Relaxed crystal structures

Pt3Ge2 (Pnma), relaxed in r2SCAN:
{"group": "Pnma", "cell": {"a": 7.098, "b": 5.362, "c": 9.02}, "sites": [["Pt", "8d", 0.2367, 0.0022, 0.0754], ["Pt", "4c", 0.902, 0.25, 0.1813], ["Ge", "4c", 0.5509, 0.25, 0.0787], ["Ge", "4c", 0.5722, 0.25, 0.6378]]}

Ni3Ge2 (P-6m2), relaxed in r2SCAN:
{"group": "P-6m2", "cell": {"a": 3.88, "c": 4.892}, "sites": [["Ni", "2g", 0, 0, 0.2549], ["Ni", "1e", "2/3", "1/3", 0], ["Ge", "1c", "1/3", "2/3", 0], ["Ge", "1f", "2/3", "1/3", 0.5]]}

Ni3Ge2 (P63/mcm), relaxed in r2SCAN:
{"group": "P6_3/mcm", "cell": {"a": 13.261, "c": 4.953}, "sites": [["Ni", "2b", 0, 0, 0], ["Ni", "4d", "1/3", "2/3", 0], ["Ni", "6f", 0.5, 0, 0], ["Ni", "12i", 0.173, 0.346, 0], ["Ni", "6g", 0.1749, 0, 0.25], ["Ni", "6g", 0.6614, 0, 0.25], ["Ge", "6g", 0.8319, 0, 0.25], ["Ge", "6g", 0.3475, 0, 0.25], ["Ge", "12j", 0.6676, 0.1785, 0.25]]}

Pt3Ge2 (Pnma), relaxed in r2SCAN:
{"group": "Pnma", "cell": {"a": 12.304, "b": 7.576, "c": 6.913}, "sites": [["Pt", "4c", 0.2152, 0.25, 0.1515], ["Pt", "4c", 0.2169, 0.25, 0.5936], ["Pt", "8d", 0.0889, 0.5593, 0.1272], ["Pt", "8d", 0.0911, 0.5582, 0.6241], ["Ge", "4c", 0.0063, 0.25, 0.1271], ["Ge", "4c", 0.0088, 0.25, 0.6216], ["Ge", "8d", 0.2462, 0.0243, 0.8744]]}

Pt3Ge2 (Pnma), relaxed in LDA:
{"group": "Pnma", "cell": {"a": 12.131, "b": 7.509, "c": 6.835}, "sites": [["Pt", "4c", 0.2156, 0.25, 0.1554], ["Pt", "4c", 0.2178, 0.25, 0.5896], ["Pt", "8d", 0.0884, 0.559, 0.128], ["Pt", "8d", 0.0911, 0.558, 0.6235], ["Ge", "4c", 0.0061, 0.25, 0.1273], ["Ge", "4c", 0.0093, 0.25, 0.6211], ["Ge", "8d", 0.2456, 0.0275, 0.8744]]}

Pt3Ge2 (Ibam), relaxed in r2SCAN:
{"group": "Ibam", "cell": {"a": 6.223, "b": 10.288, "c": 5.207}, "sites": [["Pt", "4a", 0, 0, 0.25], ["Pt", "8j", 0.1271, 0.3858, 0], ["Ge", "8j", 0.2415, 0.1569, 0]]}

Pt3Sb2 (Ibam), no spin, relaxed in r2SCAN:
{"group": "Ibam", "cell": {"a": 6.55, "b": 11.009, "c": 5.356}, "sites": [["Pt", "4a", 0, 0, 0.25], ["Pt", "8j", 0.1284, 0.3897, 0], ["Sb", "8j", 0.2399, 0.1542, 0]]}

Pd3Ge2 (Pnma), relaxed in r2SCAN:
{"group": "Pnma", "cell": {"a": 12.406, "b": 7.602, "c": 6.704}, "sites": [["Pd", "4c", 0.2149, 0.25, 0.1584], ["Pd", "4c", 0.2173, 0.25, 0.5916], ["Pd", "8d", 0.089, 0.557, 0.1287], ["Pd", "8d", 0.0916, 0.5566, 0.6217], ["Ge", "4c", 0.0067, 0.25, 0.127], ["Ge", "4c", 0.0105, 0.25, 0.6223], ["Ge", "8d", 0.2451, 0.0275, 0.8752]]}
